Relaxed crystal structures

NbSbSe4 (P-6m2), relaxed in r2SCAN+rVV10:
{"group": "P-6m2", "cell": {"a": 3.573, "c": 13.282}, "sites": [["Nb", "1a", 0, 0, 0], ["Sb", "1d", "1/3", "2/3", 0.5], ["Se", "2g", 0, 0, 0.3597], ["Se", "2h", "1/3", "2/3", 0.1235]]}

NbSbSe4 (P2/c), relaxed in r2SCAN+rVV10:
{"group": "P2/c", "cell": {"a": 5.99, "b": 7.804, "c": 6.591, "beta": 89.28}, "sites": [["Nb", "2e", 0, 0.1357, 0.25], ["Sb", "2e", 0, 0.6355, 0.25], ["Se", "4g", 0.2503, 0.1122, 0.572], ["Se", "4g", 0.2591, 0.6449, 0.5982]]}

NbSbSe4 (P2/m), relaxed in r2SCAN+rVV10:
{"group": "P2/m", "cell": {"a": 6.032, "b": 3.713, "c": 6.793, "beta": 91.83}, "sites": [["Nb", "1a", 0, 0, 0], ["Sb", "1f", 0, 0.5, 0.5], ["Se", "2n", 0.2513, 0.5, 0.848], ["Se", "2m", 0.2577, 0, 0.3099]]}

NbSbSe4 (P3), relaxed in r2SCAN+rVV10:
{"group": "P3", "cell": {"a": 6.959, "c": 44.257}, "sites": [["Nb", "1b", "1/3", "2/3", 0], ["Nb", "3d", 0.8336, 0.1664, 0], ["Se", "1a", 0, 0, 0.0379], ["Se", "3d", 0.5014, 0.0001, 0.0376], ["Se", "1a", 0, 0, 0.9621], ["Se", "3d", 0.4987, 0.0001, 0.9624], ["Se", "3d", 0.3307, -0.0006, 0.1128], ["Sb", "3d", 0.6669, -0.0006, 0.1478], ["Se", "1a", 0, 0, 0.1903], ["Se", "1b", "1/3", "2/3", 0.1903], ["Se", "1c", "2/3", "1/3", 0.1906], ["Sb", "3d", 0.3338, 0.0006, 0.233], ["Se", "3d", 0.6686, 0.0006, 0.268], ["Se", "1a", 0, 0, 0.3425], ["Se", "3d", 0.4976, 0.0004, 0.3431], ["Nb", "1c", "2/3", "1/3", 0.3807], ["Nb", "3d", 0.1646, 0.8321, 0.3805], ["Se", "1a", 0, 0, 0.418], ["Se", "3d", 0.4976, -0.0001, 0.4184], ["Se", "3d", 0.2266, 0.3422, 0.4883], ["Se", "3d", 0.3422, 0.1156, 0.5116], ["Se", "1a", 0, 0, 0.5819], ["Se", "3d", 0.5024, 0.0002, 0.5816], ["Nb", "1b", "1/3", "2/3", 0.6193], ["Nb", "3d", 0.8354, 0.1679, 0.6194], ["Se", "1a", 0, 0, 0.6575], ["Se", "3d", 0.5024, -0.0004, 0.6569], ["Se", "3d", 0.3317, 0, 0.732], ["Sb", "3d", 0.6665, 0.0001, 0.767], ["Se", "1a", 0, 0, 0.8097], ["Se", "1b", "1/3", "2/3", 0.8096], ["Se", "1c", "2/3", "1/3", 0.8095], ["Sb", "3d", 0.3328, -0.0001, 0.8522], ["Se", "3d", 0.6689, -0.0001, 0.8872]]}

NbSbSe4 (P21/m), relaxed in r2SCAN+rVV10:
{"group": "P2_1/m", "cell": {"a": 6.077, "b": 3.696, "c": 13.54, "beta": 91.72}, "sites": [["Nb", "2e", 0.0314, 0.25, 0.1193], ["Sb", "2e", -0.0128, 0.75, 0.3709], ["Se", "2e", 0.2614, 0.75, 0.0347], ["Se", "2e", 0.2657, 0.25, 0.2701], ["Se", "2e", 0.2706, 0.75, 0.545], ["Se", "2e", 0.233, 0.25, 0.8095]]}

NbSbSe4 (P4122), relaxed in r2SCAN+rVV10:
{"group": "P4_122", "cell": {"a": 7.721, "c": 10.631}, "sites": [["Nb", "4a", 0, 0.2185, 0], ["Sb", "4b", 0.5, 0.2477, 0], ["Se", "8d", 0.2385, -0.0103, 0.9956], ["Se", "8d", 0.2301, 0.4724, 0.011]]}

NbSbSe4 (C2/c), relaxed in r2SCAN+rVV10:
{"group": "C2/c", "cell": {"a": 11.988, "b": 7.796, "c": 6.595, "beta": 89.7}, "sites": [["Nb", "4e", 0, 0.1349, 0.25], ["Sb", "4e", 0, 0.6351, 0.25], ["Se", "8f", 0.1251, 0.1127, 0.5732], ["Se", "8f", 0.1292, 0.6446, 0.6003]]}

NbSbSe4 (P3), relaxed in r2SCAN+rVV10:
{"group": "P3", "cell": {"a": 6.967, "c": 43.215}, "sites": [["Se", "1a", 0, 0, 0.961], ["Se", "3d", 0.5016, -0.0001, 0.9608], ["Nb", "1b", "1/3", "2/3", -0.0005], ["Nb", "3d", 0.8344, 0.1671, -0.0005], ["Se", "1a", 0, 0, 0.038], ["Se", "3d", 0.5004, -0.0002, 0.0378], ["Se", "1c", "2/3", "1/3", 0.1089], ["Se", "3d", 0.1667, 0.8333, 0.1089], ["Nb", "1b", "1/3", "2/3", 0.1474], ["Nb", "3d", 0.8333, 0.1666, 0.1474], ["Se", "1c", "2/3", "1/3", 0.1858], ["Se", "3d", 0.1667, 0.8334, 0.1858], ["Se", "1a", 0, 0, 0.2569], ["Se", "3d", 0.5008, 0.0002, 0.2569], ["Nb", "1b", "1/3", "2/3", 0.2952], ["Nb", "3d", 0.8344, 0.1675, 0.2953], ["Se", "1a", 0, 0, 0.3342], ["Se", "3d", 0.5021, -0.0001, 0.3338], ["Se", "3d", 0.3293, -0.0002, 0.4108], ["Sb", "3d", 0.6694, -0.0001, 0.4465], ["Se", "1a", 0, 0, 0.4893], ["Se", "1b", "1/3", "2/3", 0.4906], ["Se", "1c", "2/3", "1/3", 0.4907], ["Sb", "3d", 0.336, 0.0001, 0.5337], ["Se", "3d", 0.6649, 0.0001, 0.5696], ["Se", "1a", 0, 0, 0.6345], ["Se", "1b", "1/3", "2/3", 0.6346], ["Se", "1c", "2/3", "1/3", 0.6344], ["Sb", "3d", 0.3335, 0.0002, 0.6703], ["Se", "3d", 0.6672, -0.0031, 0.7138], ["Sb", "1a", 0, 0, 0.7578], ["Sb", "1b", "1/3", "2/3", 0.7572], ["Sb", "1c", "2/3", "1/3", 0.7573], ["Se", "3d", 0.3402, 0.0057, 0.7932], ["Se", "3d", 0.2333, 0.3394, 0.8645], ["Se", "3d", 0.3403, 0.1075, 0.8884]]}

NbSbSe4 (P-1), relaxed in r2SCAN+rVV10:
{"group": "P-1", "cell": {"a": 6, "b": 7.798, "c": 6.594, "alpha": 90.34, "beta": 89.16, "gamma": 89.92}, "sites": [["Nb", "2i", 0.0194, 0.1334, 0.2534], ["Sb", "2i", 0.0056, 0.6328, 0.2548], ["Se", "2i", 0.2521, 0.1112, 0.5752], ["Se", "2i", 0.7527, 0.1138, 0.9308], ["Se", "2i", 0.2551, 0.647, 0.5989], ["Se", "2i", 0.7374, 0.6444, 0.9028]]}

NbSbSe4 (Cmc21), relaxed in r2SCAN+rVV10:
{"group": "Cmc2_1", "cell": {"a": 3.592, "b": 19.851, "c": 8.105}, "sites": [["Nb", "4a", 0, 0.2393, 0], ["Sb", "4a", 0, 0.4407, 0.2422], ["Se", "4a", 0, 0.0186, 0.3684], ["Se", "4a", 0, 0.1916, 0.3251], ["Se", "4a", 0, 0.1939, 0.6826], ["Se", "4a", 0, 0.3623, 0.5151]]}
